Relaxed structures: Im-3m Fe(111) on P63/mmc Ru(0001)

3 cells of Fe(111) on 7 of Ru(0001), with [11-2] along [5-4-10]; the film is strained by +2.1% and +2.1% in the plane and −2.3% along its normal. The learned potential PET-MAD placed the film on the substrate, for up to three pairs of terminations. DFT then relaxed up to 6 Å on each side of the interface, with the rest of the substrate held and the rest of the film rigid, and the same atoms of each slab alone.

The strained slab of Im-3m Fe(111) alone (Fe42), relaxed in r2SCAN+rVV10:
42
Lattice="-1.3496 7.0126 0 -5.3983 -4.6751 0 0 0 24" pbc="T T F"
Fe -4.932 0.796 6.839
Fe -0.922 1.568 6.838
Fe -3.594 4.657 6.839
Fe -2.697 -0.009 7.601
Fe -5.41 3.123 7.599
Fe -1.342 3.905 7.6
Fe -4.501 -1.555 8.24
Fe -3.15 2.34 8.225
Fe -1.801 6.237 8.24
Fe -4.948 0.783 9.149
Fe -3.6 4.676 9.149
Fe -0.902 1.562 9.15
Fe -2.699 0.001 9.975
Fe -5.4 3.119 9.975
Fe -1.349 3.9 9.976
Fe -4.499 -1.556 10.766
Fe -3.149 2.34 10.761
Fe -1.8 6.236 10.765
Fe -4.948 0.782 11.59
Fe -0.9 1.561 11.59
Fe -3.599 4.677 11.59
Fe -2.697 0.002 12.402
Fe -5.396 3.118 12.402
Fe -1.348 3.898 12.402
Fe -4.497 -1.557 13.207
Fe -3.147 2.339 13.207
Fe -1.798 6.235 13.207
Fe -4.947 0.781 14.012
Fe -0.898 1.56 14.012
Fe -3.597 4.677 14.012
Fe -2.697 0.002 14.817
Fe -5.396 3.118 14.817
Fe -1.348 3.898 14.817
Fe -4.497 -1.557 15.622
Fe -3.147 2.339 15.622
Fe -1.798 6.235 15.622
Fe -4.947 0.781 16.427
Fe -0.898 1.56 16.427
Fe -3.597 4.677 16.427
Fe -2.697 0.002 17.232
Fe -5.396 3.118 17.232
Fe -1.348 3.898 17.232
